Relaxed structures: P-6m2 WC(10-10) on Fm-3m TaC(100)

5 cells of WC(10-10) on 4 of TaC(100), with [2-423] along [011]; the film is strained by −0.5% and −3.0% in the plane and +1.0% along its normal. The learned potential PET-MAD placed the film on the substrate, for up to three pairs of terminations. DFT then relaxed up to 6 Å on each side of the interface, with the rest of the substrate held and the rest of the film rigid, and the same atoms of each slab alone.

The strained slab of P-6m2 WC(10-10) alone (25 C and 25 W atoms), relaxed in r2SCAN+rVV10:
50
Lattice="6.3008 0 0 0 6.3008 0 0 0 24" pbc="T T F"
C 4.069 0.881 6.62
C 0.289 2.142 6.62
C 2.809 3.402 6.62
C 5.329 4.662 6.62
C 1.549 5.922 6.62
W 5.959 0.251 7.255
W 2.179 1.512 7.255
W 4.699 2.772 7.255
W 0.918 4.032 7.255
W 3.439 5.292 7.255
C 2.809 0.251 8.972
C 5.329 1.511 8.972
C 1.549 2.771 8.972
C 4.069 4.032 8.972
C 0.288 5.292 8.972
W 0.919 0.881 9.818
W 3.439 2.142 9.818
W 5.959 3.402 9.818
W 2.179 4.662 9.818
W 4.699 5.922 9.818
C 4.07 0.881 11.503
C 0.289 2.141 11.503
C 2.81 3.401 11.503
C 5.33 4.661 11.503
C 1.55 5.921 11.503
W 5.957 0.252 12.361
W 2.177 1.512 12.361
W 4.697 2.772 12.361
W 0.917 4.032 12.361
W 3.437 5.292 12.361
C 2.806 0.25 14.046
C 5.327 1.51 14.046
C 1.546 2.771 14.046
C 4.066 4.031 14.046
C 0.286 5.291 14.046
W 0.916 0.882 14.914
W 3.436 2.142 14.914
W 5.957 3.402 14.914
W 2.176 4.662 14.914
W 4.696 5.922 14.914
C 4.064 0.879 16.616
C 0.284 2.139 16.616
C 2.804 3.399 16.616
C 5.324 4.659 16.616
C 1.544 5.92 16.616
W 5.955 0.251 17.382
W 2.175 1.511 17.382
W 4.695 2.771 17.382
W 0.915 4.031 17.382
W 3.435 5.291 17.382
